Relaxed structures from a DFT study of a Si dangling bond (backed by three C) near the interface of SiO2 on 4H-SiC(11-20)

They can include metastable forms and reference structures, such as a clean host or a free molecule. Learned potentials proposed many of the starting structures, and made any amorphous part.

A reaction's end (C80H5O57Si106, net moment 1 μB), relaxed in r2SCAN:
248
Lattice="10.6618 0 0 0 10.0772 0 0.455 0.5969 26.1351" pbc="T T T"
C 8.093 2.116 0.525
Si 2.797 0.172 0.616
C 2.792 2.103 0.584
C 6.442 9.481 0.603
Si 8.123 0.211 0.701
Si 4.561 5.203 0.719
C 4.554 7.089 0.662
C 10.043 7.23 0.732
Si 6.354 7.608 0.675
Si 0.999 2.65 0.773
Si 6.344 2.766 0.816
C 0.922 4.544 0.781
C 6.333 4.625 0.821
Si 9.913 5.361 0.781
C 1.082 9.521 0.752
Si 1.172 7.676 0.884
Si 5.439 0.158 2.134
Si 9.012 2.737 2.145
Si 0.121 0.18 2.22
Si 3.686 2.681 2.181
C 3.68 4.563 2.24
C 7.274 7.107 2.235
Si 3.715 7.723 2.249
Si 9.044 7.779 2.233
C 3.667 9.625 2.19
C 9.008 9.666 2.224
C 5.453 2.047 2.268
C 0.11 2.063 2.267
C 9.022 4.627 2.267
Si 1.905 5.173 2.289
Si 7.248 5.231 2.32
C 1.978 7.042 2.37
Si 2.797 0.176 3.745
C 2.789 2.068 3.739
C 8.126 2.095 3.723
C 6.35 9.625 3.711
Si 8.12 0.202 3.754
Si 1.007 2.688 3.796
Si 6.344 2.691 3.788
C 1.012 4.57 3.819
C 6.343 4.58 3.819
Si 4.573 5.209 3.783
Si 9.907 5.221 3.806
C 4.608 7.109 3.775
C 9.913 7.123 3.783
Si 1.033 7.728 3.823
Si 6.376 7.741 3.766
C 1.023 9.618 3.761
Si 0.129 0.175 5.307
Si 5.46 0.175 5.279
C 0.124 2.066 5.328
C 5.458 2.067 5.32
Si 3.68 2.691 5.293
Si 9.012 2.7 5.294
C 3.683 4.581 5.319
C 9.014 4.588 5.332
Si 1.909 5.211 5.34
Si 7.238 5.217 5.339
C 1.919 7.107 5.348
C 7.249 7.113 5.312
Si 3.696 7.732 5.309
Si 9.02 7.742 5.316
C 3.684 9.621 5.29
C 9.009 9.632 5.297
Si 2.795 0.174 6.837
Si 8.124 0.179 6.84
C 2.792 2.069 6.836
C 8.123 2.074 6.84
C 4.581 7.108 6.844
Si 6.356 7.735 6.846
C 6.347 9.623 6.829
Si 1.014 2.693 6.865
Si 6.345 2.693 6.859
C 1.019 4.582 6.874
C 6.35 4.583 6.87
Si 4.575 5.213 6.857
Si 9.907 5.217 6.864
C 9.911 7.113 6.855
Si 1.026 7.734 6.871
C 1.017 9.623 6.85
C 5.456 2.069 8.398
C 10.785 2.072 8.409
Si 3.678 2.691 8.379
Si 9.01 2.696 8.388
C 3.687 4.58 8.394
C 9.018 4.585 8.396
Si 1.912 5.213 8.408
Si 7.242 5.215 8.4
C 1.916 7.109 8.402
C 7.247 7.11 8.383
Si 3.692 7.731 8.379
Si 9.021 7.736 8.39
C 3.681 9.619 8.379
C 9.011 9.625 8.382
Si 5.458 10.252 8.378
Si 10.788 10.255 8.393
C 2.785 2.064 9.909
C 8.117 2.071 9.929
Si 6.341 2.692 9.943
C 1.026 4.582 9.948
C 6.357 4.582 9.94
Si 4.581 5.209 9.932
Si 9.913 5.215 9.928
C 4.588 7.103 9.905
C 9.919 7.11 9.925
Si 1.029 7.735 9.936
Si 6.363 7.733 9.919
C 1.01 9.627 9.936
C 6.343 9.623 9.921
Si 2.789 10.248 9.921
Si 8.12 10.253 9.922
Si 1.011 2.695 9.955
Si 3.666 2.685 11.442
C 7.276 7.11 11.448
Si 3.701 7.718 11.435
C 5.442 2.071 11.488
C 10.771 2.085 11.518
Si 9 2.696 11.469
C 3.693 4.567 11.468
C 9.031 4.584 11.463
Si 1.927 5.215 11.485
Si 7.254 5.212 11.471
C 1.926 7.109 11.466
Si 9.047 7.74 11.465
C 3.675 9.608 11.461
C 9.004 9.627 11.46
Si 5.44 10.256 11.461
Si 10.78 10.263 11.481
C 2.734 2.039 12.923
C 4.646 7.04 12.907
C 8.082 2.052 13.002
Si 6.328 2.692 13.047
C 6.376 4.575 13.027
Si 4.594 5.163 13.013
Si 9.947 5.235 12.979
C 9.95 7.118 13.011
Si 1.07 7.748 13.018
Si 6.381 7.743 12.961
C 0.996 9.624 13.018
C 6.303 9.634 12.995
Si 2.762 10.237 12.997
Si 8.081 10.232 12.995
Si 1.016 2.729 13.07
C 1.078 4.626 13.058
Si 3.564 2.597 14.449
Si 3.854 7.684 14.406
Si 8.971 2.735 14.451
C 9.034 4.615 14.488
Si 7.283 5.304 14.506
C 2.071 7.21 14.539
C 7.258 7.164 14.509
Si 9.017 7.706 14.538
C 3.718 9.525 14.489
C 8.985 9.562 14.477
Si 10.695 10.22 14.523
C 5.353 2.043 14.576
C 10.717 2.04 14.595
C 3.721 4.502 14.6
Si 1.988 5.33 14.609
Si 5.446 10.225 14.59
H 8.492 9.94 15.381
H 2.865 2.083 15.642
O 4.754 7.263 15.743
O 0.957 5.059 15.838
O 3.056 9.481 15.816
O 6.196 9.467 15.847
O 5.466 2.696 15.891
O 6.432 5.01 15.871
Si 10.011 5.316 15.927
O 9.697 6.927 15.864
O 0.557 9.466 15.876
O 8.446 2.341 15.973
O 0.335 2.434 16.003
Si 4.984 4.289 16.002
Si 6.291 7.819 15.981
Si 1.782 8.408 15.968
Si 9.68 2.804 16.953
O 9.597 4.425 17.231
O 4.355 4.62 17.44
O 6.935 7.478 17.436
O 1.666 7.596 17.35
O 9.682 2.055 18.349
Si 1.747 7.79 18.949
Si 7.172 8.113 18.922
Si 4.554 4.274 18.998
O 8.623 8.851 18.969
O 3.326 8.037 19.211
O 5.874 9.06 19.155
O 3.99 2.81 19.29
O 0.65 8.922 19.343
O 6.121 4.305 19.366
O 3.729 10.429 19.652
O 1.412 6.474 19.842
Si 9.318 2.094 19.919
O 3.758 5.318 19.914
Si 4.424 9.017 19.864
Si 9.851 9.192 19.994
O 7.767 2.433 20.157
O 7.195 7.072 20.153
Si 3.3 1.744 20.258
O 1.706 1.977 20.255
O 9.69 0.641 20.47
O 10.165 3.192 20.743
Si 6.884 3.68 20.652
Si 2.469 5.698 20.805
Si 0.991 2.968 21.314
O 7.75 4.852 21.332
O 1.745 4.392 21.402
O 9.757 8.363 21.37
O 4.614 8.626 21.419
Si 7.18 6.336 21.594
O 3.704 1.811 21.819
O 5.827 3.223 21.762
O 3.021 6.602 22.037
O 5.664 6.335 22.176
Si 4.419 7.35 22.394
Si 4.994 2.216 22.684
O 8.117 6.996 22.736
O 1.008 2.291 22.796
Si 9.007 8.342 22.793
O 5.858 0.903 23.01
O 8.021 9.595 23.046
Si 7.181 0.606 23.893
O 4.42 7.884 23.915
O 7.998 2.006 23.977
O 4.535 2.958 24.035
O 9.998 3.731 24.035
O 10.134 8.282 23.958
Si 0.83 3.125 24.168
O 2.19 4.03 24.339
O 7.567 4.556 24.445
Si 8.605 3.288 24.758
Si 3.609 3.696 25.12
O 6.521 10.209 25.319
Si 3.968 8.353 25.381
Si 10.309 8.985 25.396
O 4.296 5.12 25.532
Si 7.77 5.794 25.506
O 7.463 7.415 25.472
O 0.982 9.952 25.517
O 3.852 9.992 25.471
O 9.175 10.139 25.509
O 0.734 2.46 25.646
O 9.38 5.636 25.674
O 2.48 7.741 25.708
H 5.304 1.587 25.917
H 5.699 2.274 25.918
H 1.904 5.536 26.046

A reaction's end (C80H5O57Si106, net moment 1 μB), relaxed in r2SCAN:
248
Lattice="10.6618 0 0 0 10.0772 0 0.455 0.5969 26.1351" pbc="T T T"
C 8.112 2.12 0.53
Si 2.804 0.167 0.622
C 2.819 2.089 0.594
C 6.419 9.533 0.61
Si 8.124 0.215 0.717
Si 4.579 5.191 0.711
C 4.555 7.083 0.654
Si 6.345 7.636 0.659
Si 1.018 2.644 0.777
Si 6.336 2.734 0.762
C 0.939 4.54 0.794
C 6.347 4.605 0.814
Si 9.933 5.365 0.803
C 10.057 7.231 0.752
C 1.087 9.523 0.757
Si 1.179 7.68 0.895
Si 9.023 2.738 2.146
Si 0.128 0.179 2.228
Si 5.449 0.16 2.159
Si 3.698 2.678 2.186
C 3.691 4.562 2.236
C 7.271 7.119 2.22
Si 3.723 7.721 2.25
Si 9.049 7.78 2.239
C 3.676 9.626 2.196
C 9.016 9.666 2.234
C 5.465 2.049 2.251
C 0.119 2.063 2.268
C 9.03 4.629 2.277
Si 1.918 5.172 2.296
Si 7.253 5.234 2.311
C 1.988 7.042 2.377
C 2.797 2.068 3.742
C 8.134 2.096 3.726
C 6.358 9.626 3.725
Si 2.804 0.175 3.75
Si 8.129 0.203 3.763
Si 1.015 2.688 3.799
Si 6.353 2.691 3.782
C 1.021 4.57 3.824
C 6.352 4.581 3.814
Si 4.581 5.208 3.782
Si 9.914 5.221 3.814
C 4.615 7.108 3.776
C 9.918 7.123 3.789
Si 1.039 7.728 3.828
Si 6.382 7.741 3.766
C 1.03 9.618 3.767
Si 0.135 0.176 5.313
Si 5.466 0.175 5.287
C 0.13 2.067 5.33
C 5.466 2.068 5.316
Si 3.687 2.691 5.296
Si 9.019 2.701 5.298
C 3.691 4.582 5.319
C 9.021 4.588 5.337
Si 1.916 5.211 5.345
Si 7.245 5.216 5.339
C 7.255 7.113 5.312
Si 3.702 7.732 5.312
Si 9.026 7.742 5.322
C 3.691 9.621 5.295
C 9.015 9.633 5.304
C 1.925 7.107 5.353
Si 2.801 0.175 6.841
Si 8.13 0.18 6.846
C 2.798 2.07 6.837
C 8.128 2.074 6.842
C 4.587 7.108 6.846
Si 6.361 7.735 6.848
C 6.353 9.623 6.835
Si 1.02 2.693 6.869
Si 6.351 2.694 6.859
C 1.025 4.582 6.877
C 6.356 4.583 6.87
Si 4.581 5.213 6.858
Si 9.912 5.217 6.869
C 9.916 7.114 6.859
Si 1.031 7.735 6.875
C 1.022 9.623 6.855
C 5.461 2.07 8.398
C 10.79 2.072 8.412
Si 3.683 2.692 8.381
Si 9.014 2.697 8.392
C 3.692 4.581 8.395
C 9.023 4.585 8.399
Si 1.917 5.213 8.411
Si 7.247 5.215 8.402
C 1.92 7.11 8.406
C 7.251 7.111 8.385
Si 3.697 7.731 8.382
Si 9.026 7.737 8.394
C 3.686 9.62 8.382
C 9.015 9.626 8.387
Si 5.462 10.252 8.383
Si 10.792 10.256 8.397
C 2.789 2.064 9.91
C 8.121 2.072 9.932
Si 6.345 2.693 9.945
C 6.361 4.582 9.941
Si 4.585 5.21 9.933
Si 9.917 5.215 9.932
C 4.591 7.104 9.907
C 9.923 7.111 9.929
Si 1.033 7.736 9.94
Si 6.366 7.734 9.921
C 1.014 9.628 9.94
C 6.347 9.624 9.925
Si 2.792 10.248 9.925
Si 8.124 10.254 9.926
Si 1.014 2.696 9.959
C 1.03 4.583 9.951
Si 3.668 2.685 11.444
Si 3.704 7.718 11.438
C 5.445 2.072 11.489
C 10.774 2.086 11.521
Si 9.003 2.697 11.473
C 3.696 4.568 11.468
C 9.034 4.585 11.465
Si 1.929 5.215 11.487
Si 7.257 5.213 11.474
C 1.929 7.11 11.469
C 7.279 7.11 11.45
Si 9.05 7.741 11.469
C 3.678 9.609 11.464
C 9.007 9.628 11.463
Si 5.443 10.257 11.465
Si 10.783 10.264 11.485
C 2.735 2.039 12.924
C 4.648 7.041 12.91
C 8.085 2.053 13.006
Si 6.33 2.693 13.049
C 6.378 4.576 13.029
Si 4.596 5.164 13.012
Si 9.948 5.236 12.982
C 9.952 7.119 13.014
Si 1.072 7.749 13.022
Si 6.383 7.744 12.963
C 0.998 9.625 13.022
C 6.305 9.635 12.999
Si 2.765 10.237 13.001
Si 8.084 10.233 12.998
Si 1.018 2.73 13.076
C 1.079 4.627 13.06
Si 3.566 2.598 14.449
Si 3.856 7.684 14.41
Si 8.972 2.736 14.457
C 9.034 4.616 14.491
Si 7.283 5.305 14.509
C 2.073 7.211 14.542
C 7.261 7.164 14.51
Si 9.019 7.708 14.54
C 3.72 9.526 14.493
C 8.986 9.563 14.48
Si 10.696 10.223 14.527
C 5.355 2.043 14.577
C 10.717 2.042 14.603
C 3.721 4.502 14.594
Si 1.99 5.33 14.61
Si 5.448 10.225 14.595
H 8.494 9.941 15.384
H 2.865 2.086 15.642
O 4.756 7.263 15.746
O 0.958 5.057 15.838
O 3.058 9.48 15.82
O 5.464 2.7 15.891
O 6.427 5.012 15.871
Si 10.013 5.318 15.929
O 9.7 6.929 15.865
O 0.558 9.47 15.879
O 6.198 9.465 15.85
O 8.443 2.345 15.978
O 0.33 2.432 16.014
Si 4.978 4.292 15.996
Si 6.294 7.817 15.983
Si 1.781 8.409 15.972
Si 9.674 2.809 16.962
O 9.596 4.431 17.234
O 4.318 4.623 17.419
O 6.945 7.471 17.433
O 1.651 7.6 17.353
O 9.663 2.073 18.365
Si 7.172 8.096 18.925
Si 4.539 4.277 18.975
Si 1.73 7.778 18.954
O 8.615 8.847 18.983
O 3.307 8.026 19.218
O 5.868 9.031 19.155
O 3.933 2.834 19.285
O 6.127 4.29 19.277
O 0.634 8.904 19.367
O 3.733 10.433 19.545
O 1.408 6.448 19.829
Si 4.407 9.022 19.842
Si 9.309 2.104 19.939
O 3.791 5.347 19.904
Si 9.837 9.193 20.014
O 7.205 7.046 20.148
Si 3.297 1.713 20.233
O 7.755 2.433 20.186
O 1.699 1.937 20.266
O 9.678 0.645 20.477
Si 6.827 3.676 20.603
O 10.174 3.189 20.763
Si 2.486 5.693 20.789
Si 1.009 2.955 21.314
O 1.791 4.367 21.376
O 7.668 4.822 21.356
O 9.731 8.382 21.399
O 4.578 8.664 21.41
O 5.636 3.236 21.584
Si 7.161 6.331 21.599
O 3.728 1.667 21.786
O 3.01 6.614 22.022
O 5.646 6.374 22.176
Si 4.396 7.383 22.382
Si 4.985 2.204 22.649
O 8.117 6.972 22.736
O 1.045 2.31 22.81
Si 8.991 8.329 22.827
O 5.964 0.972 22.961
O 7.995 9.557 23.141
H 6.341 3.423 23.597
Si 7.229 0.673 23.92
O 8.174 2.001 23.947
O 4.4 7.907 23.907
O 4.35 2.795 24.013
O 10.134 8.261 23.979
O 10.066 3.804 24.055
Si 0.874 3.156 24.172
O 2.198 4.093 24.375
O 7.649 4.571 24.449
Si 8.692 3.3 24.767
Si 3.61 3.668 25.128
Si 3.963 8.359 25.381
Si 10.31 8.973 25.412
O 6.489 10.495 25.373
O 4.354 5.072 25.516
Si 7.792 5.809 25.519
O 7.461 7.428 25.467
O 0.972 9.956 25.53
O 3.879 9.997 25.488
O 9.154 10.103 25.538
O 0.768 2.46 25.639
H 6.022 2.901 25.722
O 9.398 5.667 25.696
O 2.477 7.747 25.712
H 1.914 5.536 26.057

A reaction's end (C80H5O57Si106, net moment 1 μB), relaxed in r2SCAN:
248
Lattice="10.6618 0 0 0 10.0772 0 0.455 0.5969 26.1351" pbc="T T T"
H 4.607 0.871 0.234
C 8.104 2.12 0.522
Si 2.845 0.163 0.607
C 2.81 2.108 0.588
C 6.437 9.508 0.604
Si 8.128 0.216 0.706
Si 4.571 5.195 0.721
C 4.55 7.082 0.661
C 10.049 7.233 0.738
Si 6.345 7.621 0.661
C 1.105 9.523 0.75
Si 1.005 2.646 0.77
Si 6.336 2.738 0.779
C 0.927 4.54 0.779
C 6.338 4.606 0.816
Si 9.918 5.364 0.783
Si 1.177 7.677 0.886
Si 5.437 0.162 2.134
Si 9.02 2.737 2.14
Si 0.134 0.176 2.217
Si 3.693 2.683 2.191
C 3.683 4.563 2.242
C 7.27 7.113 2.221
Si 9.046 7.78 2.232
C 3.67 9.611 2.205
C 9.018 9.666 2.224
C 0.117 2.061 2.264
C 5.461 2.053 2.263
C 9.027 4.628 2.268
Si 1.908 5.17 2.289
Si 7.249 5.231 2.311
Si 3.717 7.715 2.254
C 1.98 7.038 2.373
Si 2.8 0.171 3.75
C 2.793 2.065 3.743
C 8.133 2.096 3.721
C 6.355 9.627 3.714
Si 8.126 0.202 3.754
Si 1.011 2.686 3.796
Si 6.351 2.691 3.788
C 1.016 4.567 3.819
C 6.349 4.58 3.815
Si 4.578 5.207 3.785
Si 9.909 5.22 3.807
C 4.612 7.105 3.778
C 9.914 7.122 3.783
Si 1.035 7.726 3.824
Si 6.378 7.743 3.763
C 1.026 9.616 3.764
Si 0.132 0.174 5.309
Si 5.465 0.173 5.28
C 0.128 2.065 5.328
C 5.463 2.066 5.318
Si 3.684 2.689 5.295
Si 9.016 2.7 5.294
C 3.687 4.579 5.32
C 9.018 4.587 5.332
Si 1.913 5.209 5.341
Si 7.242 5.216 5.338
C 1.921 7.105 5.349
C 7.252 7.113 5.31
Si 3.699 7.731 5.311
Si 9.023 7.741 5.317
C 3.689 9.619 5.294
C 9.012 9.632 5.298
Si 2.799 0.173 6.839
Si 8.127 0.179 6.841
C 2.795 2.068 6.837
C 8.126 2.073 6.839
C 4.585 7.107 6.845
Si 6.359 7.734 6.845
C 6.351 9.622 6.831
Si 1.018 2.692 6.866
Si 6.349 2.692 6.858
C 1.023 4.581 6.874
C 6.353 4.582 6.869
Si 4.579 5.212 6.858
Si 9.91 5.216 6.864
C 9.913 7.113 6.855
Si 1.029 7.733 6.871
C 1.02 9.622 6.852
C 5.459 2.069 8.398
C 10.789 2.071 8.409
Si 3.681 2.69 8.38
Si 9.013 2.696 8.389
C 3.69 4.579 8.395
C 9.021 4.584 8.396
Si 1.915 5.212 8.409
Si 7.246 5.214 8.4
C 1.919 7.109 8.403
C 7.25 7.11 8.383
Si 3.695 7.73 8.38
Si 9.024 7.735 8.391
C 3.685 9.618 8.381
C 9.014 9.624 8.383
Si 5.461 10.251 8.379
Si 10.791 10.254 8.394
C 2.788 2.063 9.91
C 8.12 2.071 9.929
Si 6.344 2.692 9.943
C 1.029 4.582 9.949
C 6.36 4.581 9.94
Si 4.584 5.208 9.932
Si 9.916 5.214 9.929
C 4.59 7.103 9.906
C 9.921 7.11 9.926
Si 1.032 7.735 9.938
Si 6.365 7.733 9.919
C 1.013 9.627 9.937
C 6.346 9.623 9.922
Si 2.791 10.247 9.922
Si 8.123 10.252 9.923
Si 1.014 2.694 9.956
Si 3.668 2.684 11.443
C 7.279 7.109 11.449
Si 3.704 7.717 11.436
C 5.445 2.071 11.488
C 10.773 2.085 11.52
Si 9.003 2.696 11.469
C 3.696 4.567 11.469
C 9.034 4.584 11.463
Si 1.929 5.214 11.486
Si 7.256 5.212 11.472
C 1.928 7.109 11.467
Si 9.05 7.74 11.466
C 3.678 9.608 11.462
C 9.006 9.627 11.461
Si 5.443 10.256 11.462
Si 10.782 10.263 11.482
C 2.736 2.039 12.925
C 4.648 7.04 12.909
C 8.084 2.052 13.002
Si 6.331 2.692 13.047
C 6.378 4.575 13.028
Si 4.597 5.163 13.014
Si 9.949 5.235 12.98
C 9.952 7.118 13.012
Si 1.072 7.748 13.02
Si 6.383 7.743 12.961
C 0.998 9.624 13.02
C 6.305 9.634 12.996
Si 2.765 10.237 12.999
Si 8.084 10.232 12.995
Si 1.018 2.729 13.073
C 1.08 4.626 13.059
Si 3.856 7.684 14.408
Si 3.567 2.597 14.45
Si 8.972 2.735 14.451
C 9.036 4.615 14.488
Si 7.285 5.304 14.507
C 2.073 7.21 14.541
C 7.26 7.164 14.51
Si 9.02 7.706 14.538
C 3.72 9.525 14.49
C 8.987 9.562 14.478
Si 10.696 10.221 14.525
C 5.355 2.042 14.575
C 10.717 2.04 14.599
C 3.724 4.502 14.602
Si 1.99 5.33 14.611
Si 5.448 10.224 14.59
H 8.494 9.94 15.382
H 2.868 2.083 15.644
O 4.756 7.264 15.745
O 0.959 5.057 15.839
O 3.059 9.482 15.818
O 6.198 9.467 15.847
O 5.47 2.695 15.89
O 6.434 5.01 15.871
Si 10.013 5.316 15.928
O 9.7 6.927 15.864
O 0.559 9.467 15.878
O 8.441 2.344 15.971
O 0.33 2.432 16.011
Si 4.987 4.287 16.002
Si 6.293 7.82 15.982
Si 1.783 8.409 15.97
Si 9.671 2.806 16.955
O 9.595 4.426 17.232
O 4.358 4.613 17.441
O 6.939 7.482 17.437
O 1.665 7.601 17.354
O 9.656 2.061 18.354
Si 7.17 8.116 18.924
Si 4.556 4.264 18.998
Si 1.74 7.784 18.953
O 8.617 8.862 18.975
O 3.321 8.018 19.223
O 5.866 9.054 19.158
O 4.01 2.792 19.287
O 6.123 4.308 19.371
O 0.644 8.914 19.355
O 3.706 10.414 19.643
O 1.401 6.463 19.837
Si 9.306 2.097 19.927
O 3.745 5.298 19.91
Si 4.415 9.01 19.867
Si 9.845 9.195 20.003
O 1.71 1.989 20.25
O 7.754 2.428 20.184
O 7.203 7.072 20.152
Si 3.301 1.735 20.253
O 9.693 0.646 20.474
O 10.162 3.194 20.743
Si 6.875 3.685 20.665
Si 2.462 5.691 20.801
Si 0.987 2.969 21.313
O 7.753 4.853 21.335
O 1.736 4.394 21.412
O 9.742 8.376 21.383
O 4.608 8.629 21.425
Si 7.184 6.337 21.593
O 3.714 1.788 21.812
O 5.802 3.255 21.772
O 3.018 6.6 22.026
O 5.663 6.331 22.161
Si 4.417 7.342 22.387
Si 4.998 2.208 22.679
O 8.113 6.996 22.741
O 1.012 2.29 22.794
Si 9.001 8.343 22.812
O 5.904 0.922 22.981
O 8.013 9.583 23.101
Si 7.205 0.653 23.902
O 8.073 2.027 23.93
O 4.42 7.85 23.916
O 10.038 3.773 24.044
O 10.14 8.277 23.967
O 4.53 2.891 24.057
Si 0.855 3.132 24.164
O 2.218 4.029 24.335
O 7.59 4.562 24.435
Si 8.643 3.305 24.746
Si 3.629 3.683 25.123
Si 3.956 8.322 25.375
Si 10.314 8.986 25.402
O 3.834 9.956 25.444
O 6.496 10.417 25.355
O 4.32 5.107 25.528
Si 7.769 5.797 25.503
O 7.449 7.418 25.462
O 0.985 9.953 25.522
O 9.168 10.13 25.515
O 0.755 2.457 25.637
H 6.025 2.891 25.742
O 9.378 5.653 25.68
O 2.469 7.716 25.709
H 1.909 5.533 26.044

A reaction's end (C80H5O57Si106, net moment 1 μB), relaxed in HSE06:
248
Lattice="10.6618 0 0 0 10.0772 0 0.455 0.5969 26.1351" pbc="T T T"
C 8.094 2.11 0.548
Si 2.793 0.162 0.633
C 2.793 2.094 0.6
C 6.439 9.476 0.608
Si 8.121 0.203 0.722
Si 4.561 5.194 0.74
C 4.551 7.08 0.673
C 10.043 7.224 0.748
Si 6.352 7.598 0.692
Si 1.003 2.646 0.787
Si 6.347 2.761 0.84
C 0.923 4.539 0.799
C 6.332 4.617 0.847
Si 9.914 5.355 0.805
C 1.075 9.514 0.759
Si 1.172 7.67 0.903
Si 5.439 0.15 2.14
Si 0.121 0.172 2.231
Si 3.686 2.671 2.193
Si 9.012 2.729 2.161
C 7.276 7.1 2.248
Si 9.045 7.772 2.247
C 3.667 9.617 2.201
C 9.009 9.659 2.239
C 5.452 2.038 2.284
C 0.109 2.055 2.277
C 3.679 4.554 2.255
C 9.023 4.619 2.286
Si 1.906 5.164 2.304
Si 7.251 5.225 2.34
Si 3.716 7.715 2.26
C 1.98 7.033 2.385
C 2.788 2.06 3.748
C 8.125 2.088 3.733
C 6.35 9.619 3.718
Si 2.797 0.168 3.753
Si 8.119 0.195 3.765
Si 1.007 2.68 3.805
Si 6.344 2.684 3.799
C 1.013 4.562 3.83
C 6.343 4.572 3.832
Si 4.574 5.202 3.794
Si 9.909 5.215 3.819
C 4.61 7.101 3.783
C 9.916 7.116 3.792
Si 1.034 7.721 3.833
Si 6.377 7.735 3.775
C 1.023 9.611 3.769
Si 0.128 0.169 5.312
Si 5.46 0.169 5.282
C 0.122 2.059 5.333
C 5.457 2.061 5.327
Si 3.68 2.684 5.298
Si 9.012 2.694 5.3
C 3.683 4.575 5.325
C 9.015 4.582 5.34
Si 1.911 5.205 5.347
Si 7.239 5.211 5.348
C 7.252 7.107 5.318
Si 3.697 7.725 5.313
Si 9.022 7.735 5.322
C 3.685 9.614 5.295
C 9.009 9.626 5.303
C 1.921 7.1 5.354
Si 2.795 0.169 6.837
Si 8.123 0.174 6.842
C 2.79 2.063 6.836
C 8.121 2.068 6.842
C 4.584 7.102 6.845
Si 6.357 7.73 6.847
C 6.348 9.618 6.829
Si 1.013 2.687 6.867
Si 6.344 2.688 6.861
C 1.02 4.576 6.877
C 6.35 4.577 6.874
Si 4.577 5.207 6.859
Si 9.908 5.211 6.867
C 9.913 7.108 6.856
Si 1.027 7.729 6.873
C 1.017 9.617 6.851
C 5.454 2.064 8.396
C 10.784 2.067 8.407
Si 3.677 2.686 8.376
Si 9.009 2.691 8.386
C 3.687 4.575 8.393
C 9.018 4.58 8.394
Si 1.914 5.208 8.406
Si 7.244 5.21 8.4
C 1.919 7.104 8.4
C 7.249 7.105 8.381
Si 3.693 7.726 8.376
Si 9.023 7.731 8.388
C 3.682 9.614 8.375
C 9.011 9.62 8.379
Si 5.457 10.247 8.374
Si 10.787 10.251 8.39
C 2.783 2.059 9.902
C 8.115 2.067 9.923
Si 6.34 2.688 9.937
C 1.027 4.578 9.943
C 6.358 4.577 9.935
Si 4.583 5.205 9.926
Si 9.915 5.211 9.922
C 4.591 7.099 9.898
C 9.922 7.105 9.919
Si 1.031 7.731 9.931
Si 6.364 7.729 9.913
C 1.01 9.623 9.929
C 6.343 9.619 9.913
Si 2.788 10.244 9.914
Si 8.12 10.249 9.915
Si 1.01 2.691 9.95
Si 3.665 2.681 11.431
C 7.28 7.106 11.438
Si 3.703 7.714 11.425
C 3.676 9.604 11.45
C 9.005 9.624 11.448
Si 5.439 10.253 11.449
C 5.44 2.068 11.477
C 10.769 2.082 11.509
Si 8.999 2.693 11.46
C 3.694 4.564 11.459
C 9.032 4.581 11.453
Si 1.928 5.212 11.475
Si 7.255 5.209 11.463
C 1.929 7.105 11.457
Si 9.049 7.737 11.455
Si 10.779 10.26 11.469
C 2.73 2.037 12.908
C 4.65 7.037 12.893
Si 6.383 7.742 12.947
C 8.081 2.049 12.99
Si 6.327 2.688 13.032
C 1.079 4.624 13.045
C 6.377 4.572 13.014
Si 4.596 5.16 13.001
Si 9.949 5.233 12.964
C 9.954 7.116 12.996
Si 1.073 7.746 13.005
C 0.997 9.622 13.002
C 6.302 9.632 12.979
Si 2.763 10.234 12.982
Si 8.081 10.229 12.979
Si 1.013 2.725 13.058
Si 3.566 2.598 14.428
Si 8.975 2.734 14.435
Si 3.859 7.687 14.388
C 9.034 4.614 14.47
Si 7.283 5.305 14.489
C 2.077 7.211 14.524
C 7.26 7.165 14.494
Si 9.02 7.704 14.518
C 3.712 9.528 14.477
C 8.985 9.56 14.458
Si 10.694 10.22 14.502
C 5.353 2.046 14.558
C 10.719 2.042 14.586
C 3.723 4.501 14.583
Si 1.991 5.331 14.59
Si 5.442 10.226 14.567
H 8.492 9.937 15.361
H 2.874 2.088 15.627
O 4.757 7.274 15.724
O 6.429 5.013 15.85
O 0.959 5.066 15.816
O 9.697 6.926 15.841
O 3.055 9.486 15.783
O 6.197 9.472 15.82
O 5.474 2.695 15.853
Si 10.015 5.32 15.902
Si 1.785 8.414 15.949
O 0.559 9.465 15.851
O 8.457 2.346 15.959
O 0.335 2.441 15.971
Si 4.989 4.281 15.981
Si 6.292 7.828 15.963
Si 9.69 2.816 16.93
O 9.605 4.433 17.206
O 1.675 7.622 17.341
O 4.366 4.596 17.423
O 6.93 7.502 17.422
O 9.698 2.082 18.332
Si 1.73 7.809 18.94
Si 7.158 8.121 18.914
Si 4.544 4.283 18.987
O 8.603 8.863 18.977
O 3.299 8.068 19.226
O 5.856 9.053 19.158
O 3.978 2.828 19.302
O 0.622 8.928 19.326
O 6.103 4.321 19.38
O 3.743 10.454 19.656
O 1.397 6.493 19.83
Si 9.324 2.121 19.898
O 3.735 5.34 19.872
Si 4.41 9.032 19.872
Si 9.835 9.211 19.989
O 7.776 2.472 20.13
O 7.189 7.073 20.134
Si 3.307 1.759 20.274
O 1.714 1.983 20.28
O 9.678 0.664 20.444
O 10.174 3.205 20.732
Si 6.882 3.698 20.653
Si 2.461 5.716 20.782
Si 0.993 2.988 21.317
O 7.738 4.874 21.334
O 1.745 4.411 21.387
O 9.761 8.407 21.38
O 4.594 8.647 21.427
Si 7.175 6.359 21.584
O 3.723 1.821 21.83
O 5.848 3.219 21.772
O 3.021 6.61 22.015
O 5.662 6.369 22.169
Si 4.407 7.366 22.393
Si 5.009 2.223 22.699
O 8.115 7.025 22.715
O 1.007 2.325 22.802
Si 9.01 8.363 22.8
O 5.873 0.917 23.037
O 8.028 9.61 23.072
Si 7.192 0.617 23.921
O 4.392 7.879 23.92
O 8.014 2.009 24.011
O 4.541 2.959 24.05
O 10.13 8.287 23.971
O 10.003 3.738 24.067
Si 0.835 3.137 24.185
O 2.197 4.032 24.365
O 7.572 4.551 24.479
Si 8.615 3.29 24.791
Si 3.615 3.688 25.139
O 6.531 10.223 25.345
Si 3.959 8.344 25.393
Si 10.308 8.98 25.414
Si 7.771 5.785 25.538
O 7.46 7.4 25.495
O 0.977 9.946 25.546
O 3.848 9.98 25.491
O 9.174 10.13 25.534
O 4.301 5.109 25.557
O 0.744 2.46 25.656
O 9.379 5.627 25.704
O 2.474 7.735 25.727
H 5.292 1.565 25.985
H 5.674 2.258 25.952
H 1.903 5.532 26.063
